Relaxed structures: Fm-3m BaF2(111) on F-43m SiGe(110)

5 cells of BaF2(111) on 4 of SiGe(110), with [1-21] along [1-10]; the film is strained by +3.8% and +1.7% in the plane and −2.1% along its normal. The learned potential PET-MAD placed the film on the substrate, for up to three pairs of terminations. DFT then relaxed up to 6 Å on each side of the interface, with the rest of the substrate held and the rest of the film rigid, and the same atoms of each slab alone.

The strained slab of Fm-3m BaF2(111) alone (30 Ba and 60 F atoms), relaxed in r2SCAN+rVV10:
90
Lattice="-7.8213 0 0 -3.9106 -11.061 0 0 0 32" pbc="T T F"
F -9.401 -10.885 6.562
F -5.49 -8.674 6.561
F -9.397 -6.462 6.562
F -5.481 -4.253 6.566
F -1.576 -2.035 6.561
Ba -4.186 -10.886 7.302
Ba -8.1 -8.673 7.304
Ba -4.189 -6.459 7.301
Ba -8.098 -4.25 7.305
Ba -4.184 -2.035 7.305
F -6.784 -6.463 8.149
F -6.783 -2.037 8.15
F -6.784 -10.886 8.151
F -10.695 -8.672 8.15
F -2.869 -4.247 8.15
F -4.188 -10.879 9.915
F -8.101 -8.67 9.914
F -4.192 -6.456 9.913
F -8.098 -4.245 9.913
F -4.189 -2.032 9.917
Ba -6.791 -10.882 10.771
Ba -10.701 -8.668 10.769
Ba -6.789 -6.458 10.771
Ba -2.88 -4.245 10.772
Ba -6.79 -2.033 10.77
F -9.387 -10.88 11.621
F -5.476 -8.668 11.621
F -9.387 -6.456 11.621
F -5.476 -4.244 11.621
F -1.566 -2.032 11.621
F -6.794 -10.879 13.424
F -10.704 -8.666 13.424
F -6.794 -6.454 13.424
F -2.883 -4.242 13.424
F -6.794 -2.03 13.424
Ba -9.394 -10.88 14.262
Ba -5.483 -8.667 14.262
Ba -9.394 -6.455 14.262
Ba -5.483 -4.243 14.262
Ba -1.572 -2.031 14.262
F -4.173 -10.88 15.099
F -8.084 -8.668 15.099
F -4.173 -6.456 15.099
F -8.084 -4.244 15.099
F -4.173 -2.032 15.099
F -9.401 -10.879 16.901
F -5.49 -8.666 16.901
F -9.401 -6.454 16.901
F -5.49 -4.242 16.901
F -1.58 -2.03 16.901
Ba -4.179 -10.88 17.74
Ba -8.09 -8.667 17.74
Ba -4.179 -6.455 17.74
Ba -8.09 -4.243 17.74
Ba -4.179 -2.031 17.74
F -6.78 -10.88 18.577
F -10.691 -8.668 18.577
F -6.78 -6.456 18.577
F -2.869 -4.244 18.577
F -6.78 -2.032 18.577
F -4.187 -10.879 20.379
F -8.097 -8.666 20.379
F -4.187 -6.454 20.379
F -8.097 -4.242 20.379
F -4.187 -2.03 20.379
Ba -6.792 -10.879 21.23
Ba -10.703 -8.667 21.23
Ba -6.792 -6.455 21.23
Ba -2.881 -4.243 21.23
Ba -6.792 -2.031 21.23
F -9.384 -10.877 22.086
F -5.474 -8.665 22.086
F -9.384 -6.453 22.086
F -5.474 -4.241 22.086
F -1.563 -2.029 22.086
F -6.791 -10.88 23.85
F -10.702 -8.668 23.85
F -6.791 -6.455 23.85
F -2.88 -4.243 23.85
F -6.791 -2.031 23.85
Ba -9.393 -10.882 24.697
Ba -5.483 -8.67 24.697
Ba -9.393 -6.457 24.697
Ba -5.483 -4.245 24.697
Ba -1.572 -2.033 24.697
F -4.174 -10.878 25.439
F -8.085 -8.665 25.439
F -4.174 -6.453 25.439
F -8.085 -4.241 25.439
F -4.174 -2.029 25.439
